Relaxed structures: ZnInAsTe

Films of ZnInAsTe with (11-20) faces were cut to different thicknesses. Each has the bulk's composition, and bare surfaces. Indices refer to the conventional cell of the ordered crystal (R3m). The in-plane lattice was held at the bulk's, and all atoms relaxed.

ZnInAsTe (R3m), relaxed in r2SCAN+rVV10:
{"group": "R3m", "cell": {"a": 4.302, "c": 21.102}, "sites": [["As", "3a", 0, 0, 0.8851], ["In", "3a", 0, 0, 0.5124], ["Te", "3a", 0, 0, 0.3773], ["Zn", "3a", 0, 0, 0.9999]]}

The (11-20) surface of ZnInAsTe (R3m), 4.3 Å film, relaxed in HSE06:
8
Lattice="7.5184 0.0043 0 -2.4997 7.0741 0 0 0 15.1498" pbc="T T F"
As 4.104 2.625 6.197
Te -0.974 6.049 6.299
Zn 6.095 3.594 7.2
In 3.813 0.297 7.298
Zn 7.345 0.057 7.95
In 2.564 3.834 7.852
Te 0.276 2.512 8.851
As 2.855 6.162 8.953

The (11-20) surface of ZnInAsTe (R3m), 4.3 Å film, relaxed in PBEsol:
8
Lattice="7.4521 0.0008 0 -2.4809 7.0208 0 0 0 15.1498" pbc="T T F"
As 4.082 2.61 6.179
Te -0.977 5.989 6.31
Zn 6.034 3.562 7.214
In 3.78 0.301 7.313
In 2.54 3.811 7.836
Zn 7.274 0.052 7.936
Te 0.263 2.478 8.84
As 2.841 6.121 8.97

The (11-20) surface of ZnInAsTe (R3m), 4.3 Å film, relaxed in r2SCAN:
8
Lattice="7.4972 0.0023 0 -2.4945 7.0593 0 0 0 15.1498" pbc="T T F"
As 4.106 2.621 6.195
Te -0.983 6.03 6.309
Zn 6.071 3.585 7.204
In 3.805 0.299 7.307
In 2.558 3.829 7.843
Zn 7.318 0.055 7.946
Te 0.264 2.5 8.841
As 2.859 6.15 8.955

The (11-20) surface of ZnInAsTe (R3m), 4.3 Å film, relaxed in r2SCAN+rVV10:
8
Lattice="7.4594 0.0017 0 -2.4825 7.0253 0 0 0 15.1498" pbc="T T F"
As 4.085 2.607 6.185
Te -0.98 6.001 6.302
Zn 6.041 3.566 7.204
In 3.786 0.298 7.312
In 2.545 3.811 7.838
Zn 7.282 0.054 7.945
Te 0.262 2.488 8.848
As 2.844 6.12 8.965

The (11-20) surface of ZnInAsTe (R3m), 6.4 Å film, relaxed in HSE06:
12
Lattice="7.5184 0.0043 0 -2.4997 7.0741 0 0 0 17.2997" pbc="T T F"
As 3.863 2.779 6.235
Te -1.108 6.167 6.329
In 3.868 0.285 6.904
Zn 6.034 3.615 6.9
Te 0.193 2.557 8.65
In 2.943 3.446 8.65
As 2.907 6.129 8.65
Zn -2.257 6.941 8.65
In 3.868 0.285 10.395
Zn 6.034 3.615 10.399
Te -1.108 6.167 10.971
As 3.863 2.779 11.064

The (11-20) surface of ZnInAsTe (R3m), 6.4 Å film, relaxed in PBEsol:
12
Lattice="7.4521 0.0008 0 -2.4809 7.0208 0 0 0 17.2997" pbc="T T F"
As 3.823 2.77 6.231
Te -1.117 6.113 6.35
In 3.84 0.286 6.926
Zn 5.958 3.591 6.95
Te 0.182 2.521 8.65
In 2.924 3.405 8.65
As 2.916 6.079 8.65
Zn -2.208 6.881 8.65
Zn 5.958 3.591 10.349
In 3.84 0.286 10.373
Te -1.117 6.113 10.949
As 3.823 2.77 11.069

The (11-20) surface of ZnInAsTe (R3m), 6.4 Å film, relaxed in r2SCAN:
12
Lattice="7.4972 0.0023 0 -2.4945 7.0593 0 0 0 17.2997" pbc="T T F"
As 3.86 2.777 6.234
Te -1.117 6.147 6.338
In 3.864 0.284 6.904
Zn 6.003 3.612 6.925
Te 0.182 2.545 8.65
In 2.939 3.436 8.65
As 2.913 6.116 8.65
Zn -2.248 6.922 8.65
In 3.864 0.284 10.395
Zn 6.003 3.612 10.375
Te -1.117 6.147 10.962
As 3.86 2.777 11.066

The (11-20) surface of ZnInAsTe (R3m), 6.4 Å film, relaxed in r2SCAN+rVV10:
12
Lattice="7.4594 0.0017 0 -2.4825 7.0253 0 0 0 17.2997" pbc="T T F"
As 3.833 2.767 6.232
Te -1.116 6.121 6.339
In 3.849 0.282 6.909
Zn 5.97 3.594 6.929
Te 0.18 2.531 8.65
In 2.927 3.413 8.65
As 2.904 6.084 8.65
Zn -2.227 6.886 8.65
In 3.849 0.282 10.39
Zn 5.97 3.594 10.371
Te -1.116 6.121 10.961
As 3.833 2.767 11.068

The (11-20) surface of ZnInAsTe (R3m), 8.6 Å film, relaxed in HSE06:
16
Lattice="7.5184 0.0043 0 -2.4997 7.0741 0 0 0 19.4495" pbc="T T F"
As 3.894 2.762 6.187
Te -1.132 6.172 6.287
In 3.784 0.324 7.043
Zn 6.015 3.642 6.966
In 2.873 3.546 8.48
Zn -2.368 6.982 8.499
Te 0.17 2.588 8.702
As 2.825 6.184 8.734
As 4.075 2.647 10.715
Te -1.08 6.125 10.748
In 4.123 0.009 10.969
Zn -1.118 3.445 10.951
In 2.534 3.861 12.407
Zn 7.265 0.105 12.483
Te 0.118 2.635 13.162
As 2.644 6.299 13.262

The (11-20) surface of ZnInAsTe (R3m), 8.6 Å film, relaxed in PBEsol:
16
Lattice="7.4521 0.0008 0 -2.4809 7.0208 0 0 0 19.4495" pbc="T T F"
As 3.861 2.75 6.181
Te -1.144 6.118 6.328
Zn 5.94 3.615 7.016
In 3.751 0.33 7.079
In 2.849 3.512 8.479
Zn -2.332 6.927 8.525
Te 0.157 2.556 8.71
As 2.822 6.138 8.754
As 4.062 2.627 10.696
Te -1.083 6.066 10.74
Zn -1.092 3.416 10.925
In 4.089 0.002 10.971
Zn 7.18 0.104 12.434
In 2.511 3.84 12.37
Te 0.097 2.607 13.121
As 2.621 6.261 13.269

The (11-20) surface of ZnInAsTe (R3m), 8.6 Å film, relaxed in r2SCAN:
16
Lattice="7.4972 0.0023 0 -2.4945 7.0593 0 0 0 19.4495" pbc="T T F"
As 3.894 2.761 6.185
Te -1.146 6.154 6.305
In 3.776 0.325 7.046
Zn 5.986 3.636 6.986
In 2.87 3.537 8.479
Zn -2.362 6.965 8.514
Te 0.161 2.577 8.698
As 2.827 6.172 8.736
As 4.074 2.642 10.714
Te -1.086 6.107 10.751
Zn -1.115 3.435 10.936
In 4.117 0.007 10.97
In 2.529 3.854 12.404
Zn 7.233 0.106 12.464
Te 0.102 2.624 13.144
As 2.646 6.291 13.265

The (11-20) surface of ZnInAsTe (R3m), 8.6 Å film, relaxed in r2SCAN+rVV10:
16
Lattice="7.4594 0.0017 0 -2.4825 7.0253 0 0 0 19.4495" pbc="T T F"
As 3.869 2.75 6.182
Te -1.144 6.126 6.31
Zn 5.953 3.617 6.996
In 3.757 0.325 7.059
In 2.857 3.517 8.478
Zn -2.344 6.929 8.518
Te 0.16 2.563 8.705
As 2.815 6.141 8.746
As 4.056 2.629 10.704
Te -1.081 6.076 10.744
Zn -1.103 3.416 10.932
In 4.099 0.005 10.972
In 2.516 3.838 12.391
Zn 7.195 0.105 12.453
Te 0.097 2.613 13.14
As 2.628 6.263 13.268

The (11-20) surface of ZnInAsTe (R3m), 10.7 Å film, relaxed in HSE06:
20
Lattice="7.5184 0.0043 0 -2.4997 7.0741 0 0 0 21.5993" pbc="T T F"
As 3.831 2.795 6.215
Te -1.151 6.198 6.297
Zn 5.971 3.666 6.929
In 3.778 0.339 6.998
Zn -2.349 6.998 8.544
Te 0.134 2.6 8.644
In 2.843 3.531 8.552
As 2.846 6.177 8.65
In 4.131 0.04 10.8
As 3.99 2.683 10.8
Zn -1.197 3.469 10.8
Te -1.088 6.159 10.8
As 2.846 6.177 12.949
Te 0.134 2.6 12.956
In 2.843 3.531 13.048
Zn -2.349 6.998 13.055
In 3.778 0.339 14.602
Zn 5.971 3.666 14.67
Te -1.151 6.198 15.303
As 3.831 2.795 15.384

The (11-20) surface of ZnInAsTe (R3m), 10.7 Å film, relaxed in PBEsol:
20
Lattice="7.4521 0.0008 0 -2.4809 7.0208 0 0 0 21.5993" pbc="T T F"
As 3.793 2.787 6.221
Te -1.161 6.145 6.347
In 3.748 0.346 7.037
Zn 5.893 3.641 6.994
In 2.816 3.495 8.563
Zn -2.311 6.943 8.577
Te 0.117 2.568 8.668
As 2.847 6.13 8.666
In 4.097 0.034 10.8
As 3.966 2.665 10.8
Zn -1.182 3.441 10.8
Te -1.089 6.1 10.8
Te 0.117 2.568 12.932
As 2.847 6.13 12.934
In 2.816 3.495 13.037
Zn -2.311 6.943 13.023
In 3.748 0.346 14.562
Zn 5.893 3.641 14.606
Te -1.161 6.145 15.253
As 3.793 2.787 15.378

The (11-20) surface of ZnInAsTe (R3m), 10.7 Å film, relaxed in r2SCAN:
20
Lattice="7.4972 0.0023 0 -2.4945 7.0593 0 0 0 21.5993" pbc="T T F"
As 3.83 2.796 6.216
Te -1.163 6.179 6.315
In 3.771 0.342 7.002
Zn 5.94 3.661 6.957
In 2.838 3.522 8.553
Zn -2.343 6.981 8.557
Te 0.123 2.589 8.65
As 2.849 6.165 8.651
In 4.125 0.037 10.8
As 3.988 2.678 10.8
Zn -1.196 3.459 10.8
Te -1.094 6.139 10.8
Te 0.123 2.589 12.949
As 2.849 6.165 12.948
In 2.838 3.522 13.046
Zn -2.343 6.981 13.043
In 3.771 0.342 14.598
Zn 5.94 3.661 14.642
Te -1.163 6.179 15.284
As 3.83 2.796 15.383

The (11-20) surface of ZnInAsTe (R3m), 10.7 Å film, relaxed in r2SCAN+rVV10:
20
Lattice="7.4594 0.0017 0 -2.4825 7.0253 0 0 0 21.5993" pbc="T T F"
As 3.801 2.787 6.22
Te -1.161 6.152 6.325
In 3.755 0.342 7.016
Zn 5.906 3.643 6.971
In 2.823 3.501 8.56
Zn -2.322 6.945 8.567
Te 0.12 2.575 8.66
As 2.84 6.134 8.659
In 4.109 0.034 10.8
As 3.965 2.664 10.8
Zn -1.19 3.442 10.8
Te -1.085 6.108 10.8
Te 0.12 2.575 12.939
As 2.84 6.134 12.94
In 2.823 3.501 13.039
Zn -2.322 6.945 13.032
In 3.755 0.342 14.583
Zn 5.906 3.643 14.628
Te -1.161 6.152 15.274
As 3.801 2.787 15.379
